Relaxed surfaces of Ca4Nd2Sn2CO (P4/mmm)

Miller indices refer to the conventional cell with roughly a = 5.0 Å, c = 9.7 Å. A slab's termination, or an adsorbate's site, needn't be the most stable one. Unless it was free, the lattice is the bulk crystal's, which may come from another functional.

A (001) slab (2 C, 8 Ca, 4 Nd, 2 O and 4 Sn atoms), relaxed in r2SCAN with the first 10 atoms held:
20
Lattice="5.0084 0 0 0 5.0084 0 0 0 32.6272" pbc="T T F"
C 0 0 12.626
Nd 2.504 0 12.626
Nd 0 2.504 12.626
Ca 0 0 15.136
Sn 2.504 2.504 15.096
O 0 0 17.492
Ca 2.504 0 17.492
Ca 0 2.504 17.492
Ca 0 0 19.847
Sn 2.504 2.504 19.887
Ca 2.504 0 7.745
Ca 0 2.504 7.745
O 0 0 7.833
Ca 0 0 10.11
Sn 2.504 2.504 10.12
C 0 0 22.423
Nd 2.504 0 22.397
Nd 0 2.504 22.397
Sn 2.504 2.504 24.569
Ca 0 0 24.981

A (001) slab (4 C, 16 Ca, 8 Nd, 4 O and 8 Sn atoms), relaxed in r2SCAN:
40
Lattice="5.0084 0 0 0 10.0168 0 0 0 34.983" pbc="T T F"
O 0 4.893 7.926
Ca 0 2.79 8.029
Ca 2.504 5.32 7.963
Sn 2.504 2.477 10.038
Ca 0 5.43 10.125
Ca 0 9.632 10.068
Sn 2.504 7.476 10.406
Nd 0 2.453 12.33
C 0 0.019 12.56
Nd 2.504 4.904 12.643
Nd 2.504 9.933 12.6
C 0 5.017 12.664
Nd 0 7.459 12.865
Ca 0 0.148 15.114
Sn 2.504 2.465 15.068
Ca 0 4.813 15.15
Sn 2.504 7.487 15.143
Ca 0 7.487 17.381
O 0 4.984 17.507
Ca 2.504 4.986 17.509
O 0 9.992 17.476
Ca 2.504 9.994 17.474
Ca 0 2.478 17.602
Sn 2.504 2.478 19.84
Ca 0 9.822 19.833
Ca 0 5.157 19.869
Sn 2.504 7.474 19.915
Nd 0 2.451 22.118
C 0 0.008 22.319
Nd 2.504 9.912 22.34
Nd 2.504 4.924 22.383
C 0 5.028 22.423
Nd 0 7.462 22.653
Sn 2.504 2.468 24.577
Ca 0 0.422 24.859
Ca 0 4.624 24.915
Sn 2.504 7.486 24.945
Ca 2.504 0.312 27.02
Ca 0 7.799 26.954
O 0 9.902 27.057

A (100) slab (3 C, 12 Ca, 6 Nd, 3 O and 6 Sn atoms), relaxed in r2SCAN with the first 10 atoms held:
30
Lattice="5.0084 0 0 0 9.7315 0 0 0 28.041" pbc="T T F"
O 0 0 12.768
Ca 2.504 0 12.768
Ca 0 2.356 12.768
C 0 4.866 12.768
Nd 2.504 4.866 12.768
Ca 0 7.376 12.768
Ca 0 0 15.273
Sn 2.504 2.396 15.273
Nd 0 4.866 15.273
Sn 2.504 7.336 15.273
Nd 2.504 4.866 7.578
Ca 0 2.319 7.716
Ca 0 7.412 7.716
C 0 4.866 7.776
O 0 0 8.046
Ca 2.504 0 8.001
Sn 2.504 2.453 10.222
Nd 0 4.866 10.194
Sn 2.504 7.279 10.222
Ca 0 0 10.325
O 0 0 17.699
Ca 2.504 0 17.752
Ca 0 2.336 17.806
Nd 2.504 4.866 17.775
Ca 0 7.396 17.806
C 0 4.866 17.927
Sn 2.504 2.428 20.012
Sn 2.504 7.304 20.012
Ca 0 0 20.304
Nd 0 4.866 20.333

A (110) slab (3 C, 12 Ca, 6 Nd, 3 O and 6 Sn atoms), relaxed in r2SCAN:
30
Lattice="7.083 0 0 0 9.7315 0 0 0 26.1445" pbc="T T F"
Nd 5.689 4.866 8.043
Ca 5.703 0 8.294
Ca 3.39 2.359 9.429
C 3.844 4.866 9.366
Ca 3.39 7.372 9.429
O 3.824 0 9.57
Sn 6.963 2.442 9.702
Sn 6.963 7.29 9.702
Ca 1.63 0 11.231
Nd 1.622 4.866 11.18
Ca 5.168 0 11.433
Nd 5.116 4.866 11.425
O 7.021 0 13.072
Sn 3.384 2.409 13.072
Ca 7.06 2.354 13.072
C 0.073 4.866 13.072
Sn 3.384 7.323 13.072
Ca 7.06 7.377 13.072
Ca 5.168 0 14.712
Nd 5.116 4.866 14.72
Ca 1.63 0 14.913
Nd 1.622 4.866 14.964
Sn 6.963 2.442 16.442
Sn 6.963 7.29 16.442
O 3.824 0 16.574
Ca 3.39 2.359 16.715
Ca 3.39 7.372 16.715
C 3.844 4.866 16.778
Ca 5.703 0 17.851
Nd 5.689 4.866 18.101

A (111) slab (8 C, 32 Ca, 16 Nd, 8 O and 16 Sn atoms), relaxed in r2SCAN with the first 26 atoms held:
80
Lattice="10.9447 0 0 -4.5838 13.4038 0 0 0 28.8318" pbc="T T F"
Nd 2.034 2.567 12.752
Nd 0.889 5.918 12.752
O 6.361 5.918 12.752
Nd -0.257 9.269 12.752
Nd -1.403 12.62 12.752
O 4.069 12.62 12.752
Sn 9.637 3.296 13.571
Ca 8.456 6.634 13.558
Sn 7.345 9.998 13.571
Ca 6.164 13.336 13.558
C 2.034 0.696 14.416
Ca 7.507 0.696 14.416
Ca 6.361 4.047 14.416
C -0.257 7.398 14.416
Ca 5.215 7.398 14.416
Ca 4.069 10.749 14.416
Ca 4.266 1.459 15.274
Sn 3.085 4.798 15.261
Ca 1.974 8.161 15.274
Sn 0.793 11.5 15.261
Nd 0.889 2.175 16.08
O 6.361 2.175 16.08
Nd -0.257 5.526 16.08
Nd -1.403 8.877 16.08
O 4.069 8.877 16.08
Nd -2.549 12.228 16.08
C 4.495 1.63 8.056
Ca 6.718 2.27 8.303
Ca 8.324 5.388 8.262
Ca 6.026 12.18 8.262
Ca 4.579 9.032 8.557
Nd 3.086 3.168 8.683
Sn 5.242 5.747 8.731
Sn 2.976 12.197 8.788
O 8.477 3.411 9.432
O 6.233 10.185 9.407
Nd 2.103 6.341 9.531
Nd 0.974 9.729 9.453
Nd -0.197 13.328 9.538
Ca -0.281 3.643 10.189
Ca -2.559 10.314 10.197
Sn 1.071 0.439 10.428
Sn -1.204 7.127 10.375
C -0.235 10.99 10.908
Ca 8.655 1.001 11
C 2 4.541 10.961
Ca 6.385 7.646 11.112
Ca 7.414 4.322 11.197
Ca 5.156 11.105 11.218
Ca 4.261 5.092 11.873
Sn 3.065 8.535 11.939
Ca 1.961 11.92 11.945
Sn 5.39 1.795 12.089
Sn 7.456 6.282 16.629
Ca 8.507 2.813 16.763
Ca 6.13 9.694 16.767
Sn 5.051 12.937 16.936
Ca 6.361 0.235 17.633
Ca 2.915 10.163 17.736
Ca 5.491 3.625 17.802
Ca 4.492 6.884 17.897
C -0.387 3.572 17.951
C -2.693 10.33 17.961
Sn 2.901 1.077 18.503
Sn 0.426 7.688 18.561
Ca 1.982 4.513 18.678
C 6.797 5.812 18.73
Ca -0.311 10.971 18.751
Nd -0.391 1.712 19.326
Nd 9.087 5.011 19.346
Nd 7.912 8.218 19.257
Nd -3.801 11.779 19.366
O 1.511 12.206 19.402
O 3.618 5.681 19.713
Sn 5.034 9.432 20.136
Sn 7.496 2.296 20.283
Ca 3.494 12.338 20.33
Ca 5.012 0.444 20.632
Ca 5.604 5.308 20.639
Ca 2.661 7.435 20.648
